Relaxed crystal structures

NdScSn (I4/mmm), relaxed in r2SCAN:
{"group": "I4/mmm", "cell": {"a": 4.518, "c": 16.637}, "sites": [["Nd", "4e", 0, 0, 0.1752], ["Sc", "4c", 0, 0.5, 0], ["Sn", "4e", 0, 0, 0.3751]]}
